Relaxed structures: F-43m InSb(111)A on Pnma BaI2(001)

8 cells of InSb(111)A on 3 of BaI2(001), with [10-1] along [100]; the film is strained by −0.8% and −3.6% in the plane and +1.5% along its normal. The learned potential PET-MAD placed the film on the substrate, for up to three pairs of terminations. DFT then relaxed up to 6 Å on each side of the interface, with the rest of the substrate held and the rest of the film rigid, and the same atoms of each slab alone.

The interface (24 Ba, 48 I, 48 In and 48 Sb atoms), relaxed in r2SCAN+rVV10:
168
Lattice="0 8.8954 0 -15.8553 0 0 0 0 57.6" pbc="T T F"
I -11.901 8.767 6.861
I -6.616 8.767 6.861
I -1.331 8.767 6.861
I -14.539 3.152 7.668
I -9.254 3.152 7.668
I -3.969 3.152 7.668
Ba -14.544 6.72 7.718
Ba -9.259 6.72 7.718
Ba -3.974 6.72 7.718
I -11.901 5.596 9.525
I -6.616 5.596 9.525
I -1.331 5.596 9.525
Ba -11.904 2.142 9.821
Ba -6.619 2.142 9.821
Ba -1.334 2.142 9.821
I -14.537 8.65 10.566
I -9.252 8.65 10.566
I -3.967 8.65 10.566
I -14.534 4.21 12.26
I -9.249 4.21 12.26
I -3.964 4.21 12.26
Ba -11.891 6.655 12.776
Ba -6.606 6.655 12.776
Ba -1.321 6.655 12.776
I -11.891 1.275 13.309
I -6.606 1.275 13.309
I -1.321 1.275 13.309
I -14.534 7.62 14.804
I -9.249 7.62 14.804
I -3.964 7.62 14.804
Ba -14.534 2.24 15.337
Ba -9.249 2.24 15.337
Ba -3.964 2.24 15.337
I -11.891 4.686 15.853
I -6.606 4.686 15.853
I -1.321 4.686 15.853
I -11.891 0.238 17.608
I -6.606 0.238 17.608
I -1.321 0.238 17.608
Ba -14.534 6.688 18.124
Ba -9.249 6.688 18.124
Ba -3.964 6.688 18.124
I -14.534 3.173 18.657
I -9.249 3.173 18.657
I -3.964 3.173 18.657
I -11.891 5.723 20.152
I -6.606 5.723 20.152
I -1.321 5.723 20.152
Ba -11.891 2.208 20.685
Ba -6.606 2.208 20.685
Ba -1.321 2.208 20.685
I -14.534 8.657 21.201
I -9.249 8.657 21.201
I -3.964 8.657 21.201
I -14.526 4.131 22.76
I -3.981 4.15 22.839
I -9.232 4.35 23.05
Ba -11.87 6.751 23.448
Ba -1.346 6.59 23.511
Ba -6.579 6.75 23.48
I -1.378 1.107 23.902
I -11.641 1.248 24.034
I -6.794 1.251 24.062
I -14.514 7.618 25.579
Ba -14.522 2.152 25.654
I -3.984 7.606 25.724
Ba -3.975 2.194 25.804
I -9.244 7.585 25.954
I -1.233 4.33 26.19
I -12.125 4.538 26.18
I -6.449 4.58 26.232
Ba -9.243 2.446 26.349
In -9.542 7.082 28.99
In -5.327 4.637 29.22
In -12.948 4.898 29.173
In -13.285 0.027 29.304
Sb -2.298 0.039 29.296
In -5.056 0.331 29.315
In -1.598 2.803 29.306
Sb -10.599 0.754 29.38
Sb -6.937 2.369 29.405
Sb -14.594 2.558 29.419
Sb -14.993 6.775 29.405
Sb -10.229 4.407 29.507
Sb -2.644 5.388 29.492
Sb -6.739 7.027 29.554
In -10.704 0.414 32.234
In -2.591 0.381 32.175
In -14.589 6.904 32.225
In -6.659 2.451 32.26
In -14.604 2.57 32.315
In -10.499 4.818 32.294
In -2.817 4.872 32.279
In -6.673 7.037 32.371
Sb -11.965 7.013 33.25
Sb -8.107 0.326 33.315
Sb -0.017 0.279 33.286
Sb -4.03 2.546 33.255
Sb -11.978 2.652 33.299
Sb -7.911 4.732 33.323
Sb -0.176 4.766 33.298
Sb -4.041 7.144 33.318
In -8.03 0.346 36.109
In -0.102 0.346 36.109
In -11.993 2.569 36.109
In -4.066 2.569 36.109
In -8.03 4.793 36.109
In -0.102 4.793 36.109
In -11.993 7.017 36.109
In -4.066 7.017 36.109
Sb -13.341 0.346 37.113
Sb -5.413 0.346 37.113
Sb -9.377 2.57 37.113
Sb -1.449 2.57 37.113
Sb -13.341 4.794 37.113
Sb -5.413 4.794 37.113
Sb -9.377 7.018 37.113
Sb -1.449 7.018 37.113
In -13.315 0.346 39.934
In -5.387 0.346 39.934
In -9.351 2.569 39.934
In -1.423 2.569 39.934
In -13.315 4.793 39.934
In -5.387 4.793 39.934
In -9.351 7.017 39.934
In -1.423 7.017 39.934
Sb -10.698 0.346 40.938
Sb -2.77 0.346 40.938
Sb -14.662 2.57 40.938
Sb -6.734 2.57 40.938
Sb -10.698 4.794 40.938
Sb -2.77 4.794 40.938
Sb -14.662 7.018 40.938
Sb -6.734 7.018 40.938
In -10.672 0.346 43.758
In -2.744 0.346 43.758
In -14.636 2.569 43.758
In -6.708 2.569 43.758
In -10.672 4.793 43.758
In -2.744 4.793 43.758
In -14.636 7.017 43.758
In -6.708 7.017 43.758
Sb -8.056 0.346 44.763
Sb -0.128 0.346 44.763
Sb -12.019 2.57 44.763
Sb -4.092 2.57 44.763
Sb -8.056 4.794 44.763
Sb -0.128 4.794 44.763
Sb -12.019 7.018 44.763
Sb -4.092 7.018 44.763
In -8.174 0.271 47.59
In -0.247 0.341 47.621
In -12.416 2.546 47.552
In -0.246 4.719 47.59
In -8.174 4.789 47.621
In -4.488 6.993 47.552
In -4.097 2.531 47.657
In -12.024 6.979 47.657
Sb -9.673 2.525 48.317
Sb -1.745 6.972 48.317
Sb -13.511 0.267 48.716
Sb -5.596 0.354 48.703
Sb -5.583 4.715 48.716
Sb -13.523 4.801 48.703
Sb -1.51 2.533 48.8
Sb -9.438 6.981 48.8
In -14.551 2.46 50.765
In -6.623 6.908 50.765

The strained slab of F-43m InSb(111)A alone (48 In and 48 Sb atoms), relaxed in r2SCAN+rVV10:
96
Lattice="0 8.8954 0 -15.8553 0 0 0 0 34.56" pbc="T T F"
In -13.114 0.169 6.601
In -5.184 0.518 6.601
Sb -10.407 0.782 6.611
Sb -7.037 2.568 6.6
In -1.611 2.574 6.601
Sb -10.405 4.364 6.61
In -5.184 4.617 6.601
In -13.113 4.967 6.601
Sb -2.478 5.23 6.61
Sb -14.967 7.015 6.6
In -9.538 7.021 6.601
Sb -2.476 8.811 6.61
Sb -14.61 2.568 6.665
Sb -6.682 7.016 6.665
In -2.688 0.329 9.449
In -6.671 2.572 9.448
In -10.616 4.776 9.449
In -14.599 7.02 9.448
In -10.617 0.372 9.451
In -14.596 2.572 9.525
In -2.689 4.82 9.45
In -6.668 7.02 9.525
Sb -0.088 0.336 10.513
Sb -8.016 0.361 10.513
Sb -11.974 2.575 10.518
Sb -4.04 2.574 10.469
Sb -8.016 4.784 10.513
Sb -0.088 4.809 10.513
Sb -11.969 7.022 10.469
Sb -4.046 7.023 10.518
In -8.039 0.353 13.318
In -0.112 0.353 13.318
In -12.003 2.577 13.318
In -4.075 2.577 13.318
In -8.039 4.801 13.318
In -0.112 4.801 13.318
In -12.003 7.024 13.318
In -4.075 7.024 13.318
Sb -13.35 0.353 14.322
Sb -5.423 0.353 14.322
Sb -9.386 2.577 14.322
Sb -1.459 2.577 14.322
Sb -13.35 4.801 14.322
Sb -5.423 4.801 14.322
Sb -9.386 7.025 14.322
Sb -1.459 7.025 14.322
In -13.325 0.353 17.143
In -5.397 0.353 17.143
In -9.361 2.577 17.143
In -1.433 2.577 17.143
In -13.325 4.801 17.143
In -5.397 4.801 17.143
In -9.361 7.024 17.143
In -1.433 7.024 17.143
Sb -10.708 0.353 18.147
Sb -2.78 0.353 18.147
Sb -14.672 2.577 18.147
Sb -6.744 2.577 18.147
Sb -10.708 4.801 18.147
Sb -2.78 4.801 18.147
Sb -14.672 7.025 18.147
Sb -6.744 7.025 18.147
In -10.682 0.353 20.967
In -2.754 0.353 20.967
In -14.646 2.577 20.967
In -6.718 2.577 20.967
In -10.682 4.801 20.967
In -2.754 4.801 20.967
In -14.646 7.024 20.967
In -6.718 7.024 20.967
Sb -8.065 0.353 21.971
Sb -0.137 0.353 21.971
Sb -12.029 2.577 21.971
Sb -4.101 2.577 21.971
Sb -8.065 4.801 21.971
Sb -0.137 4.801 21.971
Sb -12.029 7.025 21.971
Sb -4.101 7.025 21.971
In -8.184 0.278 24.799
In -0.256 0.348 24.83
In -12.425 2.553 24.761
In -0.256 4.726 24.799
In -8.184 4.796 24.83
In -4.498 7.001 24.761
In -4.106 2.538 24.866
In -12.034 6.986 24.866
Sb -9.683 2.532 25.526
Sb -1.755 6.98 25.526
Sb -13.521 0.275 25.925
Sb -5.605 0.361 25.912
Sb -5.593 4.722 25.925
Sb -13.533 4.809 25.912
Sb -1.52 2.541 26.009
Sb -9.448 6.988 26.009
In -14.561 2.467 27.974
In -6.633 6.915 27.974

The interface (24 Ba, 48 I, 48 In and 48 Sb atoms), relaxed in r2SCAN+rVV10:
168
Lattice="0 8.8954 0 -15.8553 0 0 0 0 57.6" pbc="T T F"
I -11.901 8.767 7.144
I -6.616 8.767 7.144
I -1.331 8.767 7.144
I -14.539 3.152 7.952
I -9.254 3.152 7.952
I -3.969 3.152 7.952
Ba -14.544 6.72 8.002
Ba -9.259 6.72 8.002
Ba -3.974 6.72 8.002
I -11.901 5.596 9.809
I -6.616 5.596 9.809
I -1.331 5.596 9.809
Ba -11.904 2.142 10.105
Ba -6.619 2.142 10.105
Ba -1.334 2.142 10.105
I -14.537 8.65 10.85
I -9.252 8.65 10.85
I -3.967 8.65 10.85
I -14.534 4.21 12.544
I -9.249 4.21 12.544
I -3.964 4.21 12.544
Ba -11.891 6.655 13.06
Ba -6.606 6.655 13.06
Ba -1.321 6.655 13.06
I -11.891 1.275 13.593
I -6.606 1.275 13.593
I -1.321 1.275 13.593
I -14.534 7.62 15.088
I -9.249 7.62 15.088
I -3.964 7.62 15.088
Ba -14.534 2.24 15.621
Ba -9.249 2.24 15.621
Ba -3.964 2.24 15.621
I -11.891 4.686 16.137
I -6.606 4.686 16.137
I -1.321 4.686 16.137
I -11.891 0.238 17.892
I -6.606 0.238 17.892
I -1.321 0.238 17.892
Ba -14.534 6.688 18.408
Ba -9.249 6.688 18.408
Ba -3.964 6.688 18.408
I -14.534 3.173 18.941
I -9.249 3.173 18.941
I -3.964 3.173 18.941
I -11.891 5.723 20.436
I -6.606 5.723 20.436
I -1.321 5.723 20.436
Ba -11.891 2.208 20.969
Ba -6.606 2.208 20.969
Ba -1.321 2.208 20.969
I -14.534 8.657 21.485
I -9.249 8.657 21.485
I -3.964 8.657 21.485
I -14.496 4.109 23.142
I -9.08 4.209 23.323
I -3.949 4.184 23.295
Ba -11.68 6.822 23.663
Ba -6.428 6.653 23.817
Ba -1.325 6.487 23.978
I -1.559 1.058 24.119
I -6.332 1.202 24.255
I -11.726 1.383 24.405
I -14.309 7.441 25.72
Ba -14.773 1.935 25.921
I -9.085 7.513 25.926
I -4.003 7.402 26.136
Ba -8.879 1.974 26.229
Ba -3.825 2.079 26.501
I -1.223 4.392 26.837
I -6.581 4.362 27.262
I -13.183 4.391 27.79
Sb -10.323 4.639 27.867
Sb -1.065 0.284 28.12
In -6.306 0.32 29.152
In -14.49 0.253 29.863
In -10.226 6.67 30.038
In -2.273 7.222 29.978
In -2.263 2.109 30.104
In -10.193 2.655 30.065
In -6.319 4.653 30.388
Sb -11.665 0.223 30.571
In -14.19 4.656 30.698
Sb -3.507 4.672 30.71
Sb -7.569 7.117 30.881
Sb -7.585 2.24 31.031
Sb -4.047 0.194 31.107
Sb -15.592 6.953 31.185
Sb -15.594 2.386 31.28
Sb -11.556 4.657 31.455
In -11.636 0.23 33.659
In -3.696 4.679 33.692
In -7.673 6.924 33.775
In -3.733 0.223 33.885
In -7.678 2.44 33.854
In -15.587 2.465 34.03
In -15.589 6.891 33.966
In -11.634 4.677 34.169
Sb -9.022 0.23 34.882
Sb -1.094 0.23 34.882
Sb -12.986 2.453 34.882
Sb -5.058 2.453 34.882
Sb -9.022 4.677 34.882
Sb -1.094 4.677 34.882
Sb -12.986 6.901 34.882
Sb -5.058 6.901 34.882
In -8.996 0.229 37.703
In -1.068 0.229 37.703
In -12.96 2.453 37.703
In -5.032 2.453 37.703
In -8.996 4.677 37.703
In -1.068 4.677 37.703
In -12.96 6.901 37.703
In -5.032 6.901 37.703
Sb -14.307 0.23 38.707
Sb -6.379 0.23 38.707
Sb -10.343 2.453 38.707
Sb -2.415 2.453 38.707
Sb -14.307 4.677 38.707
Sb -6.379 4.677 38.707
Sb -10.343 6.901 38.707
Sb -2.415 6.901 38.707
In -14.281 0.229 41.528
In -6.353 0.229 41.528
In -10.317 2.453 41.528
In -2.389 2.453 41.528
In -14.281 4.677 41.528
In -6.353 4.677 41.528
In -10.317 6.901 41.528
In -2.389 6.901 41.528
Sb -11.664 0.23 42.532
Sb -3.736 0.23 42.532
Sb -15.628 2.453 42.532
Sb -7.7 2.453 42.532
Sb -11.664 4.677 42.532
Sb -3.736 4.677 42.532
Sb -15.628 6.901 42.532
Sb -7.7 6.901 42.532
In -11.638 0.229 45.352
In -3.711 0.229 45.352
In -15.602 2.453 45.352
In -7.674 2.453 45.352
In -11.638 4.677 45.352
In -3.711 4.677 45.352
In -15.602 6.901 45.352
In -7.674 6.901 45.352
Sb -5.063 2.452 46.307
Sb -12.991 6.899 46.307
Sb -9.032 0.241 46.372
Sb -1.105 0.216 46.373
Sb -12.979 2.454 46.378
Sb -9.033 4.664 46.373
Sb -1.104 4.689 46.372
Sb -5.051 6.902 46.378
In -0.856 0.687 49.143
In -13.604 2.45 49.127
In -5.08 2.461 49.109
In -0.844 4.216 49.141
In -8.783 5.135 49.143
In -13.007 6.909 49.109
In -5.676 6.897 49.127
In -8.772 8.663 49.141
Sb -14.325 0.129 50.471
Sb -6.383 0.331 50.467
Sb -2.565 2.458 50.458
Sb -6.397 4.577 50.471
Sb -14.311 4.779 50.467
Sb -10.493 6.905 50.458

The strained slab of F-43m InSb(111)A alone (48 In and 48 Sb atoms), relaxed in r2SCAN+rVV10:
96
Lattice="0 8.8954 0 -15.8553 0 0 0 0 35.84" pbc="T T F"
Sb -3.648 0.227 6.588
Sb -11.576 4.674 6.588
In -5.843 0.228 8.59
In -2.545 2.095 8.589
In -10.473 2.812 8.596
In -13.771 4.675 8.59
In -10.473 6.543 8.59
In -2.545 7.26 8.596
In -14.242 0.23 9.359
In -6.314 4.677 9.359
Sb -11.464 0.229 9.525
Sb -7.717 2.29 9.509
Sb -15.647 2.615 9.508
Sb -3.536 4.677 9.525
Sb -15.645 6.738 9.509
Sb -7.719 7.063 9.508
Sb -3.662 0.234 10.348
Sb -11.589 4.681 10.348
In -7.681 2.419 12.448
In -15.608 2.483 12.447
In -15.609 6.867 12.448
In -7.68 6.93 12.447
In -11.595 0.228 12.456
In -3.668 4.676 12.456
In -3.691 0.226 13.007
In -11.619 4.674 13.007
Sb -9.011 0.227 13.588
Sb -1.084 0.227 13.588
Sb -12.975 2.45 13.588
Sb -5.047 2.45 13.588
Sb -9.011 4.674 13.588
Sb -1.084 4.674 13.588
Sb -12.975 6.898 13.588
Sb -5.047 6.898 13.588
In -8.985 0.226 16.409
In -1.058 0.226 16.409
In -12.949 2.45 16.409
In -5.022 2.45 16.409
In -8.985 4.674 16.409
In -1.058 4.674 16.409
In -12.949 6.898 16.409
In -5.022 6.898 16.409
Sb -14.296 0.227 17.413
Sb -6.369 0.227 17.413
Sb -10.332 2.45 17.413
Sb -2.405 2.45 17.413
Sb -14.296 4.674 17.413
Sb -6.369 4.674 17.413
Sb -10.332 6.898 17.413
Sb -2.405 6.898 17.413
In -14.271 0.226 20.233
In -6.343 0.226 20.233
In -10.307 2.45 20.233
In -2.379 2.45 20.233
In -14.271 4.674 20.233
In -6.343 4.674 20.233
In -10.307 6.898 20.233
In -2.379 6.898 20.233
Sb -11.654 0.227 21.238
Sb -3.726 0.227 21.238
Sb -15.618 2.45 21.238
Sb -7.69 2.45 21.238
Sb -11.654 4.674 21.238
Sb -3.726 4.674 21.238
Sb -15.618 6.898 21.238
Sb -7.69 6.898 21.238
In -11.628 0.226 24.058
In -3.7 0.226 24.058
In -15.592 2.45 24.058
In -7.664 2.45 24.058
In -11.628 4.674 24.058
In -3.7 4.674 24.058
In -15.592 6.898 24.058
In -7.664 6.898 24.058
Sb -5.053 2.449 25.013
Sb -12.98 6.896 25.013
Sb -9.021 0.239 25.078
Sb -1.094 0.213 25.078
Sb -12.969 2.451 25.084
Sb -9.022 4.661 25.078
Sb -1.094 4.686 25.078
Sb -5.041 6.899 25.084
In -0.846 0.684 27.849
In -13.593 2.447 27.833
In -5.069 2.458 27.815
In -0.834 4.213 27.847
In -8.773 5.132 27.849
In -12.997 6.906 27.815
In -5.666 6.894 27.833
In -8.762 8.661 27.847
Sb -14.315 0.126 29.177
Sb -6.373 0.328 29.172
Sb -2.555 2.455 29.164
Sb -6.387 4.574 29.177
Sb -14.3 4.776 29.172
Sb -10.482 6.903 29.164
